Relaxed crystal structures

K2LiGaBi2 (Ibam), relaxed in r2SCAN+rVV10:
{"group": "Ibam", "cell": {"a": 6.799, "b": 15.94, "c": 6.924}, "sites": [["K", "8j", 0.2398, 0.1669, 0], ["Li", "4a", 0, 0, 0.25], ["Ga", "4b", 0.5, 0, 0.25], ["Bi", "8j", 0.2305, 0.4004, 0]]}

KNaTe (P4/nmm), relaxed in r2SCAN+rVV10:
{"group": "P4/nmm", "origin": 2, "cell": {"a": 4.992, "c": 8.233}, "sites": [["K", "2c", 0.25, 0.25, 0.6505], ["Na", "2a", 0.75, 0.25, 0], ["Te", "2c", 0.25, 0.25, 0.2254]]}

CsKNa2Te2 (P4mm), relaxed in r2SCAN+rVV10:
{"group": "P4mm", "cell": {"a": 5.17, "c": 8.372}, "sites": [["Na", "2c", 0.5, 0, 0], ["Te", "1a", 0, 0, 0.2107], ["Te", "1b", 0.5, 0.5, 0.7898], ["K", "1a", 0, 0, 0.6578], ["Cs", "1b", 0.5, 0.5, 0.3471]]}

KTlPb (Imma), relaxed in r2SCAN+rVV10:
{"group": "Imma", "cell": {"a": 6.71, "b": 6.542, "c": 9.129}, "sites": [["K", "4e", 0, 0.25, 0.6246], ["Tl", "4a", 0, 0, 0], ["Pb", "4c", 0.25, 0.25, 0.25]]}

K3BaBiTe (P-6m2), relaxed in r2SCAN+rVV10:
{"group": "P-6m2", "cell": {"a": 5.962, "c": 7.498}, "sites": [["K", "2g", 0, 0, 0.2613], ["Ba", "1c", "1/3", "2/3", 0], ["Bi", "1e", "2/3", "1/3", 0], ["Te", "1d", "1/3", "2/3", 0.5], ["K", "1f", "2/3", "1/3", 0.5]]}

K3BaSbTe (P-6m2), relaxed in r2SCAN+rVV10:
{"group": "P-6m2", "cell": {"a": 5.904, "c": 7.461}, "sites": [["K", "2g", 0, 0, 0.2591], ["Ba", "1c", "1/3", "2/3", 0], ["Sb", "1e", "2/3", "1/3", 0], ["Te", "1d", "1/3", "2/3", 0.5], ["K", "1f", "2/3", "1/3", 0.5]]}

K3BaSbTe (P-6m2), relaxed in r2SCAN:
{"group": "P-6m2", "cell": {"a": 5.941, "c": 7.56}, "sites": [["K", "2g", 0, 0, 0.2587], ["Ba", "1c", "1/3", "2/3", 0], ["Sb", "1e", "2/3", "1/3", 0], ["Te", "1d", "1/3", "2/3", 0.5], ["K", "1f", "2/3", "1/3", 0.5]]}

K3BaSbTe (Pmmn), relaxed in r2SCAN+rVV10:
{"group": "Pmmn", "origin": 2, "cell": {"a": 5.879, "b": 7.432, "c": 10.323}, "sites": [["K", "2a", 0.25, 0.25, 0.0858], ["K", "4e", 0.25, 0.5032, 0.7646], ["Ba", "2b", 0.25, 0.75, 0.4216], ["Sb", "2a", 0.25, 0.25, 0.4148], ["Te", "2b", 0.25, 0.75, 0.085]]}

K3BaSbTe (Pmma), relaxed in r2SCAN+rVV10:
{"group": "Pmma", "cell": {"a": 7.433, "b": 5.888, "c": 20.548}, "sites": [["Ba", "2f", 0.25, 0.5, 0.9144], ["Ba", "2e", 0.25, 0, 0.1679], ["K", "2e", 0.25, 0, 0.6644], ["K", "2f", 0.25, 0.5, 0.4179], ["Sb", "2f", 0.25, 0.5, 0.0841], ["Sb", "2e", 0.25, 0, 0.8299], ["Te", "2e", 0.25, 0, 0.3366], ["Te", "2f", 0.25, 0.5, 0.5807], ["K", "2a", 0, 0, 0], ["K", "2c", 0, 0, 0.5], ["K", "4j", -0.0067, 0.5, 0.2592]]}
